Relaxed structures: Mg0.125Zn0.875O/Cd0.25Zn0.75O on Mg0.125Zn0.875O(10−10)

Each layer is strained to the substrate's lattice, and an alloy is one quasirandom cell.

Bulk Cd0.25Zn0.75O, strained in its (10-10) plane (4 Cd, 16 O and 12 Zn atoms), relaxed in r2SCAN+rVV10:
32
Lattice="10.424 0 0 0 6.458 0 0 -3.229 5.9508" pbc="T T T"
O 5.885 1.523 0.855
Zn 3.898 1.617 0.935
Zn 9.067 1.623 0.932
O 0.59 1.738 0.878
O 0.68 4.729 0.907
Zn 3.792 4.831 0.969
Zn 9.155 4.818 0.969
O 5.749 4.941 1.059
O 3.36 0.024 1.891
Zn 6.553 0.01 1.931
Cd 1.199 0.031 2.043
O 8.563 -0.011 1.977
Zn 1.286 3.207 1.975
O 3.287 3.2 2.013
O 8.652 3.225 2.033
Cd 6.466 3.204 2.092
O 6.15 -0.074 3.834
Cd 3.958 -0.026 3.948
Zn 9.039 -0.025 3.939
O 0.761 3.227 3.901
Zn 9.212 3.238 3.935
Zn 3.705 3.238 3.97
O 0.589 -0.015 4.095
O 5.656 3.379 4.053
O 8.519 -1.66 4.967
Zn 1.219 -1.625 4.997
Zn 6.541 -1.62 4.968
Zn 1.217 1.611 4.988
O 8.713 1.635 4.984
Cd 6.534 1.682 5.037
O 3.169 -1.692 5.08
O 3.194 1.682 5.057

A superlattice of the two layers (8 Cd, 4 Mg, 64 O and 52 Zn atoms), relaxed in r2SCAN:
128
Lattice="10.424 0 0 0 6.458 0 0 0 23.0921" pbc="T T T"
O 0.62 1.586 0.923
Zn 3.89 1.585 0.931
O 5.885 1.635 0.901
Zn 9.077 1.614 0.856
Zn 9.147 4.838 0.892
O 0.689 4.862 0.936
Zn 3.81 4.875 0.968
O 5.775 4.854 1.141
Zn 1.275 3.206 1.831
O 8.468 3.231 1.818
O 8.473 6.453 1.826
Mg 1.278 0.012 1.864
O 3.229 0.027 1.929
Zn 6.497 0.041 1.92
O 3.251 3.207 1.867
Zn 6.488 3.214 1.921
O 0.657 3.219 3.711
Zn 3.871 3.22 3.744
Zn 9.107 3.224 3.701
O 0.656 6.451 3.712
Zn 9.107 6.454 3.71
Mg 3.891 0.002 3.758
O 5.852 0.02 3.769
O 5.857 3.216 3.771
Zn 1.279 1.601 4.665
O 3.258 1.603 4.679
Zn 6.509 1.617 4.698
O 8.485 1.612 4.656
Zn 1.282 4.839 4.657
O 3.264 4.849 4.666
Zn 6.499 4.848 4.665
O 8.477 4.838 4.65
O 0.659 1.612 6.528
Zn 3.885 1.624 6.544
O 5.866 1.618 6.548
Zn 9.11 1.601 6.532
O 0.659 4.834 6.521
Zn 3.887 4.827 6.537
O 5.87 4.834 6.529
Zn 9.108 4.844 6.525
Mg 1.28 3.225 7.433
Zn 6.501 6.452 7.449
O 3.241 3.228 7.48
Zn 6.514 3.229 7.471
O 8.491 3.224 7.479
Zn 1.282 6.45 7.461
O 3.263 6.452 7.478
O 8.483 6.451 7.487
O 0.664 3.225 9.275
Mg 3.897 3.224 9.319
O 5.858 3.219 9.325
O 0.664 6.456 9.341
O 5.861 6.457 9.295
Zn 9.119 3.219 9.361
Zn 3.881 6.451 9.363
Zn 9.112 6.453 9.365
Zn 6.502 1.598 10.24
Zn 6.507 4.847 10.218
Zn 1.29 1.635 10.258
O 3.271 1.636 10.267
O 8.48 1.611 10.324
Zn 1.287 4.817 10.258
O 3.266 4.811 10.264
O 8.485 4.833 10.316
O 5.855 4.948 12.045
O 5.865 1.505 12.087
Zn 3.893 1.639 12.134
O 0.639 1.748 12.089
O 0.638 4.707 12.089
Zn 3.891 4.817 12.128
Zn 9.108 1.639 12.197
Zn 9.109 4.816 12.188
O 3.368 6.455 13.023
Zn 6.578 6.435 13.077
Zn 1.3 3.228 13.185
O 3.306 3.228 13.203
Cd 6.47 3.241 13.216
Cd 1.203 6.456 13.22
O 8.585 6.455 13.203
O 8.656 3.23 13.275
O 6.138 6.347 14.98
O 0.772 3.225 15.107
Cd 3.949 6.427 15.096
Zn 9.058 6.433 15.147
Zn 3.73 3.245 15.161
Zn 9.22 3.246 15.157
O 5.682 3.375 15.199
O 0.614 6.435 15.285
Zn 1.238 1.605 16.177
O 8.707 1.632 16.177
O 3.217 1.677 16.231
Cd 6.523 1.654 16.18
Zn 1.234 4.824 16.201
Zn 6.544 4.826 16.15
O 8.522 4.806 16.171
O 3.184 4.773 16.265
O 0.689 1.511 18.048
O 5.892 4.763 17.994
O 0.603 4.959 18.033
Zn 3.815 1.61 18.096
Zn 9.158 1.594 18.096
Zn 3.907 4.847 18.073
Zn 9.074 4.862 18.073
O 5.774 1.717 18.177
O 3.363 3.253 19.03
O 8.639 0.006 19.144
Zn 6.556 3.247 19.071
O 8.568 3.222 19.102
Zn 1.302 6.442 19.102
O 3.304 6.438 19.141
Cd 1.202 3.257 19.214
Cd 6.455 6.443 19.25
O 0.761 0.003 21.022
Zn 9.21 0.022 21.029
O 6.138 3.18 20.978
Zn 9.042 3.214 21.049
Zn 3.722 0.021 21.089
Cd 3.948 3.211 21.097
O 5.675 0.161 21.233
O 0.599 3.219 21.281
O 8.515 1.578 22.046
Zn 1.218 1.585 22.145
Zn 6.541 1.646 22.134
Zn 1.225 4.868 22.134
O 8.704 4.878 22.056
O 3.168 1.529 22.21
O 3.205 4.938 22.193
Cd 6.529 4.912 22.225
